Relaxed surfaces of TeGeIn2 (I-42d)

Miller indices refer to the conventional cell with roughly a = 6.5 Å, c = 12.5 Å. A slab's termination, or an adsorbate's site, needn't be the most stable one. Unless it was free, the lattice is the bulk crystal's, which may come from another functional.

A (102) slab (10 Ge, 20 In and 10 Te atoms), relaxed in r2SCAN+rVV10:
40
Lattice="6.3567 0 0 0 18.0025 0 0 0 23.7361" pbc="T T F"
Ge 0.189 9.12 6.836
Ge 0.335 4.56 6.902
Te 0.016 0.006 7.296
Te 6.31 13.494 7.263
In 5.436 6.844 7.598
In 5.193 2.619 7.794
In 4.97 10.909 7.922
In 4.868 15.74 8.088
In 1.387 9.177 9.226
In 1.146 4.595 9.462
Te 3.103 6.782 9.481
Ge 3.014 11.2 9.602
In 1.689 13.439 9.58
Te 3.044 2.272 9.671
Ge 2.932 15.73 9.775
In 1.433 17.86 9.843
Ge 6.26 4.54 11.778
Te 6.238 9.025 11.829
In 4.618 15.94 11.796
In 4.977 2.262 11.868
In 4.618 6.586 11.94
In 4.323 11.263 11.868
Te 6.238 13.501 11.907
Ge 6.26 17.986 11.958
In 1.433 4.666 13.893
Ge 2.932 6.796 13.961
Te 3.044 2.252 14.065
Ge 3.014 11.327 14.134
In 1.689 9.087 14.156
Te 3.103 15.744 14.255
In 1.146 17.931 14.274
In 1.387 13.35 14.51
In 4.868 6.786 15.648
In 4.97 11.617 15.814
In 5.193 1.905 15.942
In 5.436 15.682 16.138
Te 0.016 4.518 16.44
Te 6.31 9.032 16.474
Ge 0.335 17.966 16.835
Ge 0.189 13.406 16.9

A (112) slab (6 Ge, 12 In and 6 Te atoms), relaxed in r2SCAN+rVV10 with the first 12 atoms held:
24
Lattice="7.7986 0 0 0 8.9897 0 0 0 25.3595" pbc="T T F"
In 1.429 2.445 10.843
In 5.328 8.792 10.843
In 5.101 4.692 11.165
In 1.202 6.545 11.165
Te 2.617 0 11.923
Te 6.517 2.247 11.923
Ge 2.617 4.495 11.923
Ge 6.517 6.742 11.923
In 2.738 4.298 14.516
In 6.637 6.939 14.516
In 2.51 0.197 14.839
In 6.41 2.05 14.839
In 0.267 0.298 8.135
In 4.027 6.879 8.121
Ge 5.38 0.112 8.168
In 3.644 2.095 8.153
Ge 1.113 2.773 8.161
Te 1.231 6.586 8.209
Te 5.41 4.428 8.267
Ge 3.92 2.266 15.623
Te 0.038 4.524 15.635
Te 3.892 6.737 15.665
Ge 0.026 8.97 15.685
In 1.151 6.956 17.319
